Relaxed crystal structures

KFe4O7 (P312), relaxed in r2SCAN+U:
{"group": "P312", "cell": {"a": 5.072, "c": 7.062}, "sites": [["K", "1c", "1/3", "2/3", 0], ["Fe", "1d", "1/3", "2/3", 0.5], ["Fe", "1f", "2/3", "1/3", 0.5], ["Fe", "2g", 0, 0, 0.2582], ["O", "1a", 0, 0, 0], ["O", "6l", 0.351, -0.0036, 0.3452]]}

K3Fe4O8 (P-4), relaxed in r2SCAN+U:
{"group": "P-4", "cell": {"a": 5.754, "c": 7.389}, "sites": [["Fe", "1a", 0, 0, 0], ["Fe", "1d", 0.5, 0.5, 0.5], ["Fe", "2g", 0, 0.5, 0.2343], ["K", "1c", 0.5, 0.5, 0], ["K", "2g", 0, 0.5, 0.714], ["O", "4h", 0.1296, 0.2545, 0.0937], ["O", "4h", 0.6052, 0.7454, 0.6406]]}

K2Fe2Cr3O9 (P-3m1), relaxed in r2SCAN+U:
{"group": "P-3m1", "cell": {"a": 5.88, "c": 6.922}, "sites": [["K", "2d", "1/3", "2/3", 0.0369], ["Cr", "3f", 0.5, 0, 0.5], ["Fe", "2c", 0, 0, 0.2647], ["O", "1a", 0, 0, 0], ["O", "6i", 0.1764, 0.8236, 0.3469], ["O", "2d", "1/3", "2/3", 0.6439]]}

K2Fe2Cr3O9 (P2), relaxed in r2SCAN+U:
{"group": "P2", "cell": {"a": 5.118, "b": 5.891, "c": 6.844, "beta": 90.61}, "sites": [["K", "1a", 0, 0.53, 0], ["K", "1c", 0.5, 0.1744, 0], ["Cr", "1b", 0, 0.4932, 0.5], ["Cr", "1d", 0.5, 0.2447, 0.5], ["Cr", "1d", 0.5, 0.7421, 0.5], ["Fe", "2e", -0.0001, -0.0066, 0.2696], ["O", "1a", 0, 0.0077, 0], ["O", "2e", 0.356, -0.0057, 0.3429], ["O", "2e", 0.8207, 0.2593, 0.3433], ["O", "2e", 0.8237, 0.7283, 0.3463], ["O", "2e", 0.3285, 0.4917, 0.357]]}

KFe2Cr2O7 (P312), relaxed in r2SCAN+U:
{"group": "P312", "cell": {"a": 5.036, "c": 7.01}, "sites": [["K", "1c", "1/3", "2/3", 0], ["Cr", "1d", "1/3", "2/3", 0.5], ["Cr", "1f", "2/3", "1/3", 0.5], ["Fe", "2g", 0, 0, 0.2607], ["O", "1a", 0, 0, 0], ["O", "6l", 0.3526, -0.009, 0.3478]]}

K2FeO4 (P-3m1), relaxed in r2SCAN+U:
{"group": "P-3m1", "cell": {"a": 5.96, "c": 7.776}, "sites": [["K", "1a", 0, 0, 0], ["K", "1b", 0, 0, 0.5], ["K", "2d", "1/3", "2/3", 0.6695], ["Fe", "2d", "1/3", "2/3", 0.2064], ["O", "2d", "1/3", "2/3", 0.9987], ["O", "6i", 0.1846, 0.8154, 0.2831]]}

KFe4O7 (P312), relaxed in r2SCAN:
{"group": "P312", "cell": {"a": 5.022, "c": 7.029}, "sites": [["K", "1c", "1/3", "2/3", 0], ["Fe", "1d", "1/3", "2/3", 0.5], ["Fe", "1f", "2/3", "1/3", 0.5], ["Fe", "2g", 0, 0, 0.2576], ["O", "1a", 0, 0, 0], ["O", "6l", 0.3497, -0.0042, 0.3457]]}
